Relaxed structures: P3121 Te(10-10) on Amm2 BaTiO3(100)

4 cells of Te(10-10) on 6 of BaTiO3(100), with [0001] along [010]; the film is strained by −4.6% and −4.7% in the plane and +7.9% along its normal. The learned potential PET-MAD placed the film on the substrate, for up to three pairs of terminations. DFT then relaxed up to 6 Å on each side of the interface, with the rest of the substrate held and the rest of the film rigid, and the same atoms of each slab alone.

The interface (Ba30O90Te72Ti30), relaxed in r2SCAN+rVV10:
222
Lattice="-4.0028 4.0134 0 -12.0719 -12.0401 0 0 0 57.6" pbc="T T F"
O -11.915 -9.943 6.684
O -13.974 -7.881 6.685
O -9.96 -7.881 6.685
O -11.905 -5.929 6.684
O -7.891 -5.929 6.684
O -9.95 -3.867 6.685
O -5.936 -3.867 6.685
O -7.881 -1.916 6.684
O -3.867 -1.916 6.684
O -5.926 0.146 6.685
O -1.912 0.146 6.685
O -3.857 2.097 6.684
Ti -14.119 -6.077 6.805
Ti -10.105 -6.077 6.805
Ti -10.095 -2.063 6.805
Ti -6.081 -2.063 6.805
Ti -6.071 1.95 6.805
Ti -2.057 1.95 6.805
Ba -16.066 -8.021 8.602
Ba -12.053 -8.021 8.602
Ba -12.043 -4.007 8.602
Ba -8.029 -4.007 8.602
Ba -8.019 0.006 8.602
Ba -4.005 0.006 8.602
O -14.011 -9.972 8.684
O -14 -5.959 8.684
O -9.987 -5.959 8.684
O -9.976 -1.945 8.684
O -5.963 -1.945 8.684
O -5.952 2.068 8.684
Ti -10.121 -10.093 10.687
O -11.964 -9.976 10.67
O -14.008 -7.926 10.671
O -9.995 -7.926 10.671
Ti -10.11 -6.079 10.687
Ti -6.096 -6.079 10.687
O -11.954 -5.962 10.67
O -7.94 -5.962 10.67
O -9.984 -3.913 10.671
O -5.971 -3.913 10.671
Ti -6.086 -2.066 10.687
Ti -2.073 -2.066 10.687
O -7.93 -1.949 10.67
O -3.916 -1.949 10.67
O -5.96 0.1 10.671
O -1.947 0.1 10.671
Ti -2.062 1.947 10.687
O -3.906 2.064 10.67
Ba -12.067 -12.035 12.652
O -14.018 -9.979 12.652
O -10.005 -9.979 12.652
Ba -12.056 -8.021 12.652
Ba -8.043 -8.021 12.652
O -9.994 -5.965 12.652
O -5.981 -5.965 12.652
Ba -8.032 -4.008 12.652
Ba -4.019 -4.008 12.652
O -5.97 -1.952 12.652
O -1.957 -1.952 12.652
Ba -4.008 0.005 12.652
Ti -10.101 -10.075 14.637
O -11.985 -9.985 14.637
O -14.019 -7.945 14.637
O -10.006 -7.945 14.637
Ti -10.091 -6.061 14.637
Ti -6.077 -6.061 14.637
O -11.975 -5.971 14.637
O -7.961 -5.971 14.637
O -9.995 -3.932 14.637
O -5.982 -3.932 14.637
O -7.951 -1.958 14.637
Ti -6.067 -2.048 14.637
O -3.937 -1.958 14.637
Ti -2.054 -2.048 14.637
O -5.971 0.081 14.637
O -1.958 0.081 14.637
Ti -2.043 1.965 14.637
O -3.927 2.055 14.637
Ba -12.067 -12.035 16.623
O -14.018 -9.979 16.623
O -10.005 -9.979 16.623
Ba -12.056 -8.021 16.623
Ba -8.043 -8.021 16.623
O -9.994 -5.965 16.623
O -5.981 -5.965 16.623
Ba -8.032 -4.008 16.623
Ba -4.019 -4.008 16.623
O -5.97 -1.952 16.623
O -1.957 -1.952 16.623
Ba -4.008 0.005 16.623
Ti -10.101 -10.075 18.609
O -11.985 -9.985 18.609
O -14.019 -7.945 18.609
O -10.006 -7.945 18.609
Ti -10.091 -6.061 18.609
Ti -6.077 -6.061 18.609
O -11.975 -5.971 18.609
O -7.961 -5.971 18.609
O -9.995 -3.932 18.609
O -5.982 -3.932 18.609
O -7.951 -1.958 18.609
Ti -6.067 -2.048 18.609
O -3.937 -1.958 18.609
Ti -2.054 -2.048 18.609
O -5.971 0.081 18.609
O -1.958 0.081 18.609
Ti -2.043 1.965 18.609
O -3.927 2.055 18.609
O -14.016 -9.977 20.57
O -9.976 -9.95 20.577
Ba -16.069 -8.026 20.587
Ba -12.084 -8.05 20.59
Ba -8.039 -8.002 20.591
O -10.005 -5.958 20.619
Ba -7.989 -3.959 20.587
Ba -4.008 -3.996 20.582
O -10.005 -1.979 20.573
O -5.977 -1.96 20.574
Ba -3.998 0.014 20.574
O -5.956 2.056 20.572
Ti -10.049 -5.978 22.457
O -11.992 -9.985 22.597
O -14.015 -7.953 22.609
O -5.984 -3.968 22.594
O -7.97 -1.965 22.608
Ti -6.025 -1.994 22.631
O -3.956 -1.969 22.591
Ti -2.024 -2.015 22.637
O -5.974 0.045 22.612
O -1.955 0.058 22.606
O -3.937 2.046 22.619
O -10.007 -7.878 22.666
Ti -14.103 -6.063 22.657
O -8.02 -5.958 22.654
Ti -6.028 -5.987 22.669
O -11.934 -5.947 22.67
O -9.994 -3.991 22.669
Ti -2.024 1.969 22.655
O -13.998 -9.988 24.505
O -10.013 -9.97 24.492
Ba -12.032 -8.009 24.52
Ba -8.093 -7.962 24.513
O -5.98 -5.956 24.491
Ba -7.969 -3.945 24.547
O -5.95 -1.983 24.499
O -1.971 -1.947 24.489
Ba -4.006 -0.008 24.516
Ba -16.057 -8.039 24.602
Ba -3.994 -3.971 24.563
O -9.925 -5.984 25.007
Te -10.188 -5.364 26.934
Te -7.209 -1.886 27.618
Te -13.476 -7.969 27.808
Te -4.245 1.133 27.886
Te -10.019 -7.736 28.431
Te -7.192 -4.869 28.524
Te -4.229 -1.636 28.741
Te -13.232 -10.605 28.848
Te -11.379 -3.696 29.476
Te -8.604 -0.7 29.698
Te -14.575 -6.582 29.965
Te -5.597 2.413 29.954
Te -11.575 -6.497 31.804
Te -8.603 -3.555 31.803
Te -5.607 -0.528 31.798
Te -2.551 2.504 31.804
Te -11.494 -9.185 32.883
Te -8.476 -6.175 32.883
Te -5.458 -3.165 32.883
Te -2.44 -0.155 32.883
Te -12.869 -5.243 33.957
Te -9.851 -2.233 33.957
Te -6.833 0.777 33.957
Te -3.815 3.787 33.957
Te -13.056 -8.065 35.979
Te -10.038 -5.054 35.979
Te -7.02 -2.045 35.979
Te -4.002 0.966 35.979
Te -13.003 -10.69 37.057
Te -9.985 -7.68 37.057
Te -6.967 -4.67 37.057
Te -3.949 -1.66 37.057
Te -14.378 -6.748 38.131
Te -11.36 -3.738 38.131
Te -8.342 -0.728 38.131
Te -5.324 2.282 38.131
Te -11.547 -6.559 40.153
Te -8.529 -3.55 40.153
Te -5.511 -0.539 40.153
Te -2.493 2.471 40.153
Te -11.494 -9.185 41.231
Te -8.476 -6.175 41.231
Te -5.458 -3.165 41.231
Te -2.44 -0.155 41.231
Te -12.869 -5.243 42.305
Te -9.851 -2.233 42.305
Te -6.833 0.777 42.305
Te -3.815 3.787 42.305
Te -13.056 -8.065 44.327
Te -10.038 -5.054 44.327
Te -7.02 -2.045 44.327
Te -4.002 0.966 44.327
Te -13.003 -10.69 45.405
Te -9.985 -7.68 45.405
Te -6.967 -4.67 45.405
Te -3.949 -1.66 45.405
Te -14.363 -6.816 46.491
Te -11.345 -3.806 46.491
Te -8.327 -0.796 46.491
Te -5.309 2.214 46.491
Te -11.36 -6.896 48.645
Te -8.342 -3.886 48.645
Te -5.324 -0.876 48.645
Te -2.306 2.134 48.645
Te -11.309 -9.56 49.782
Te -8.291 -6.55 49.782
Te -5.273 -3.54 49.782
Te -2.255 -0.53 49.782
Te -12.658 -5.647 50.791
Te -9.64 -2.637 50.791
Te -6.622 0.373 50.791
Te -3.604 3.383 50.791

The strained slab of P3121 Te(10-10) alone (Te72), relaxed in r2SCAN+rVV10:
72
Lattice="-4.0028 4.0134 0 -12.0719 -12.0401 0 0 0 38.4" pbc="T T F"
Te -13.237 -7.836 7.606
Te -10.219 -4.826 7.605
Te -7.201 -1.816 7.606
Te -4.183 1.194 7.606
Te -13.115 -10.479 8.636
Te -10.097 -7.469 8.636
Te -7.079 -4.46 8.635
Te -4.061 -1.448 8.638
Te -14.478 -6.545 9.719
Te -11.46 -3.535 9.719
Te -8.442 -0.524 9.72
Te -5.423 2.486 9.72
Te -14.455 -9.521 11.861
Te -11.437 -6.511 11.86
Te -8.419 -3.501 11.86
Te -5.401 -0.491 11.861
Te -11.293 -9.158 12.94
Te -8.274 -6.148 12.94
Te -5.256 -3.138 12.94
Te -2.239 -0.128 12.94
Te -15.685 -8.225 14.014
Te -12.667 -5.215 14.014
Te -9.649 -2.205 14.014
Te -6.631 0.805 14.014
Te -12.855 -8.037 16.036
Te -9.837 -5.027 16.036
Te -6.819 -2.017 16.036
Te -3.801 0.993 16.036
Te -12.802 -10.663 17.114
Te -9.784 -7.653 17.114
Te -6.766 -4.643 17.114
Te -3.748 -1.633 17.114
Te -14.176 -6.72 18.188
Te -11.158 -3.71 18.188
Te -8.14 -0.7 18.188
Te -5.122 2.31 18.188
Te -14.364 -9.542 20.21
Te -11.346 -6.532 20.21
Te -8.328 -3.522 20.21
Te -5.31 -0.512 20.21
Te -11.293 -9.158 21.288
Te -8.274 -6.148 21.288
Te -5.256 -3.138 21.288
Te -2.239 -0.128 21.288
Te -15.685 -8.225 22.362
Te -12.667 -5.215 22.362
Te -9.649 -2.205 22.362
Te -6.631 0.805 22.362
Te -12.855 -8.037 24.384
Te -9.837 -5.027 24.384
Te -6.819 -2.017 24.384
Te -3.801 0.993 24.384
Te -12.802 -10.663 25.462
Te -9.784 -7.653 25.462
Te -6.766 -4.643 25.462
Te -3.748 -1.633 25.462
Te -14.161 -6.789 26.548
Te -11.143 -3.779 26.548
Te -8.125 -0.769 26.548
Te -5.108 2.241 26.548
Te -14.176 -9.879 28.702
Te -11.159 -6.869 28.702
Te -8.14 -3.859 28.702
Te -5.122 -0.849 28.702
Te -11.107 -9.533 29.839
Te -8.089 -6.523 29.839
Te -5.071 -3.513 29.839
Te -2.053 -0.503 29.839
Te -12.457 -5.62 30.847
Te -9.439 -2.61 30.847
Te -6.421 0.4 30.847
Te -3.403 3.41 30.847

The interface (Ba30O90Te72Ti30), relaxed in r2SCAN+rVV10:
222
Lattice="-4.0028 4.0134 0 -12.0719 -12.0401 0 0 0 57.6" pbc="T T F"
O -14.018 -9.975 6.902
O -10.004 -9.975 6.902
Ba -12.057 -8.029 6.95
O -9.994 -5.962 6.902
O -5.98 -5.962 6.902
Ba -12.046 -4.016 6.95
Ba -8.033 -4.016 6.95
O -5.97 -1.949 6.902
O -1.956 -1.949 6.902
Ba -8.022 -0.003 6.95
Ba -4.009 -0.003 6.95
Ba -3.998 4.011 6.95
O -12.001 -9.994 8.809
O -14.027 -7.959 8.809
O -10.014 -7.959 8.809
Ti -14.091 -6.054 8.795
Ti -10.077 -6.054 8.795
O -11.99 -5.98 8.809
O -7.977 -5.98 8.809
O -10.003 -3.945 8.809
O -5.99 -3.945 8.809
Ti -10.067 -2.04 8.795
O -7.966 -1.967 8.809
Ti -6.053 -2.04 8.795
O -3.953 -1.967 8.809
O -5.979 0.068 8.809
O -1.966 0.068 8.809
Ti -6.043 1.973 8.795
O -3.942 2.046 8.809
Ti -2.029 1.973 8.795
O -14.019 -9.978 10.837
O -10.005 -9.978 10.837
Ba -16.069 -8.024 10.846
Ba -12.055 -8.024 10.846
O -9.995 -5.965 10.837
O -5.981 -5.965 10.837
Ba -12.045 -4.01 10.846
Ba -8.031 -4.01 10.846
O -5.971 -1.951 10.837
O -1.958 -1.951 10.837
Ba -8.021 0.003 10.846
Ba -4.007 0.003 10.846
Ti -10.101 -10.075 12.807
O -11.985 -9.985 12.807
O -14.019 -7.945 12.807
O -10.006 -7.945 12.807
Ti -10.091 -6.061 12.807
Ti -6.077 -6.061 12.807
O -11.975 -5.971 12.807
O -7.961 -5.971 12.807
O -9.995 -3.932 12.807
O -5.982 -3.932 12.807
O -7.951 -1.958 12.807
Ti -6.067 -2.048 12.807
O -3.937 -1.958 12.807
Ti -2.054 -2.048 12.807
O -5.971 0.081 12.807
O -1.958 0.081 12.807
Ti -2.043 1.965 12.807
O -3.927 2.055 12.807
Ba -12.067 -12.035 14.793
O -14.018 -9.979 14.793
O -10.005 -9.979 14.793
Ba -12.056 -8.021 14.793
Ba -8.043 -8.021 14.793
O -9.994 -5.965 14.793
O -5.981 -5.965 14.793
Ba -8.032 -4.008 14.793
Ba -4.019 -4.008 14.793
O -5.97 -1.952 14.793
O -1.957 -1.952 14.793
Ba -4.008 0.005 14.793
Ti -10.101 -10.075 16.779
O -11.985 -9.985 16.779
O -14.019 -7.945 16.779
O -10.006 -7.945 16.779
Ti -10.091 -6.061 16.779
Ti -6.077 -6.061 16.779
O -11.975 -5.971 16.779
O -7.961 -5.971 16.779
O -9.995 -3.932 16.779
O -5.982 -3.932 16.779
O -7.951 -1.958 16.779
Ti -6.067 -2.048 16.779
O -3.937 -1.958 16.779
Ti -2.054 -2.048 16.779
O -5.971 0.081 16.779
O -1.958 0.081 16.779
Ti -2.043 1.965 16.779
O -3.927 2.055 16.779
Ba -12.067 -12.035 18.765
O -14.018 -9.979 18.765
O -10.005 -9.979 18.765
Ba -12.056 -8.021 18.765
Ba -8.043 -8.021 18.765
O -9.994 -5.965 18.765
O -5.981 -5.965 18.765
Ba -8.032 -4.008 18.765
Ba -4.019 -4.008 18.765
O -5.97 -1.952 18.765
O -1.957 -1.952 18.765
Ba -4.008 0.005 18.765
O -11.963 -9.979 20.749
O -14.007 -7.931 20.747
O -9.992 -7.929 20.746
Ti -14.119 -6.082 20.728
Ti -10.098 -6.08 20.722
Ti -6.095 -6.073 20.742
O -11.95 -5.964 20.746
O -7.95 -5.962 20.748
O -5.979 -3.916 20.747
Ti -6.081 -2.061 20.724
Ti -2.077 -2.059 20.744
O -3.932 -1.949 20.744
O -5.969 0.097 20.746
O -1.95 0.096 20.739
Ti -2.059 1.945 20.734
O -3.908 2.062 20.747
O -9.988 -3.915 20.755
O -7.939 -1.95 20.751
O -14.006 -9.984 22.736
O -13.979 -5.958 22.731
O -9.977 -5.966 22.749
O -5.962 -1.935 22.728
O -1.958 -1.924 22.723
Ba -12.056 -8.025 22.802
O -5.989 -5.95 22.751
Ba -12.027 -4.018 22.8
Ba -8.036 -3.989 22.828
Ba -8.022 -0.001 22.794
Ba -4.013 0.034 22.802
Ba -3.994 4.004 22.818
Ti -10.117 -10.082 24.606
Ti -10.087 -6.114 24.609
Ti -2.123 -2.053 24.638
Ti -6.036 -2.05 24.598
Ti -2.046 1.929 24.627
O -11.921 -9.955 24.687
O -13.96 -7.897 24.704
O -9.962 -7.922 24.706
Ti -6.133 -6.074 24.653
O -11.892 -5.936 24.743
O -9.971 -3.859 24.74
O -5.948 -3.852 24.691
O -7.87 -1.913 24.723
O -3.93 -1.913 24.708
O -1.919 0.119 24.72
O -5.959 0.153 24.689
O -3.84 2.08 24.724
O -7.942 -5.934 24.762
Te -8.696 -1.221 27.187
Te -11.712 -4.159 27.44
Te -14.581 -7.158 27.513
Te -5.396 1.893 27.472
Te -8.579 -3.837 28.346
Te -5.515 -0.893 28.272
Te -2.281 2.205 28.424
Te -11.471 -6.772 28.498
Te -5.904 -3.896 29.337
Te -2.928 -0.914 29.429
Te -11.778 -9.887 29.641
Te -8.825 -6.841 29.606
Te -12.858 -5.798 31.612
Te -9.842 -2.792 31.621
Te -6.855 0.195 31.628
Te -3.846 3.213 31.604
Te -12.749 -8.455 32.695
Te -9.731 -5.445 32.695
Te -6.713 -2.435 32.695
Te -3.695 0.576 32.695
Te -10.121 -8.525 33.769
Te -7.103 -5.515 33.769
Te -4.085 -2.505 33.769
Te -1.067 0.505 33.769
Te -14.312 -7.334 35.791
Te -11.294 -4.324 35.791
Te -8.276 -1.314 35.791
Te -5.258 1.696 35.791
Te -11.24 -6.95 36.869
Te -8.222 -3.94 36.869
Te -5.204 -0.93 36.869
Te -2.186 2.08 36.869
Te -11.63 -10.03 37.943
Te -8.612 -7.02 37.943
Te -5.594 -4.01 37.943
Te -2.576 -1 37.943
Te -12.803 -5.829 39.965
Te -9.785 -2.819 39.965
Te -6.767 0.191 39.965
Te -3.749 3.201 39.965
Te -12.749 -8.455 41.043
Te -9.731 -5.445 41.043
Te -6.713 -2.435 41.043
Te -3.695 0.576 41.043
Te -10.121 -8.525 42.117
Te -7.103 -5.515 42.117
Te -4.085 -2.505 42.117
Te -1.067 0.505 42.117
Te -14.312 -7.334 44.139
Te -11.294 -4.324 44.139
Te -8.276 -1.314 44.139
Te -5.258 1.696 44.139
Te -11.24 -6.95 45.217
Te -8.222 -3.94 45.217
Te -5.204 -0.93 45.217
Te -2.186 2.08 45.217
Te -11.615 -10.099 46.303
Te -8.597 -7.089 46.303
Te -5.579 -4.079 46.303
Te -2.562 -1.069 46.303
Te -12.615 -6.166 48.457
Te -9.597 -3.156 48.457
Te -6.579 -0.146 48.457
Te -3.561 2.864 48.457
Te -12.564 -8.83 49.594
Te -9.546 -5.82 49.594
Te -6.528 -2.81 49.594
Te -3.51 0.2 49.594
Te -9.911 -8.93 50.603
Te -6.893 -5.92 50.603
Te -3.875 -2.91 50.603
Te -0.857 0.1 50.603
